Relaxed structures: P-3m1 Nd2O2S(0001) on R-3c Al2O3(0001)

4 cells of Nd2O2S(0001) on 3 of Al2O3(0001), with [2-1-10] along [10-10]; the film is strained by +3.9% and +3.9% in the plane and −3.7% along its normal. The learned potential PET-MAD placed the film on the substrate, for up to three pairs of terminations. DFT then relaxed up to 6 Å on each side of the interface, with the rest of the substrate held and the rest of the film rigid, and the same atoms of each slab alone.

The strained slab of P-3m1 Nd2O2S(0001) alone (24 Nd, 24 O and 12 S atoms), relaxed in r2SCAN+rVV10:
60
Lattice="0 8.2256 0 -7.1236 -4.1128 0 0 0 32" pbc="T T F"
O -4.784 -0.001 7.012
O -1.222 2.055 7.012
O -4.784 4.112 7.012
O -1.222 6.168 7.012
Nd -5.97 -2.056 7.546
Nd -2.408 0 7.546
Nd -5.97 2.056 7.546
Nd -2.408 4.113 7.546
S -3.596 -2.057 9.415
S -0.034 -0.001 9.415
S -3.596 2.056 9.415
S -0.034 4.112 9.415
Nd -4.784 -0.001 11.272
Nd -1.222 2.055 11.272
Nd -4.784 4.112 11.272
Nd -1.222 6.168 11.272
O -5.97 -2.056 11.854
O -2.409 0 11.854
O -5.97 2.056 11.854
O -2.409 4.113 11.854
O -4.785 -0.001 13.589
O -1.223 2.056 13.589
O -4.785 4.112 13.589
O -1.223 6.169 13.589
Nd -5.971 -2.057 14.162
Nd -2.409 -0.001 14.162
Nd -5.971 2.056 14.162
Nd -2.409 4.112 14.162
S -3.594 -2.059 16.001
S -0.032 -0.003 16.001
S -3.594 2.054 16.001
S -0.032 4.11 16.001
Nd -4.782 0 17.839
Nd -1.22 2.056 17.839
Nd -4.782 4.113 17.839
Nd -1.22 6.169 17.839
O -5.97 -2.056 18.413
O -2.409 0 18.413
O -5.97 2.056 18.413
O -2.409 4.113 18.413
O -4.785 -0.001 20.148
O -1.223 2.056 20.148
O -4.785 4.112 20.148
O -1.223 6.169 20.148
Nd -5.978 -2.06 20.777
Nd -2.416 -0.004 20.777
Nd -5.978 2.053 20.777
Nd -2.416 4.109 20.777
S -3.599 -2.057 22.709
S -0.037 -0.001 22.709
S -3.599 2.055 22.709
S -0.037 4.112 22.709
Nd -4.789 -0.002 24.65
Nd -1.228 2.054 24.65
Nd -4.789 4.111 24.65
Nd -1.228 6.167 24.65
O -5.976 -2.059 25.192
O -2.415 -0.002 25.192
O -5.976 2.054 25.192
O -2.415 4.111 25.192
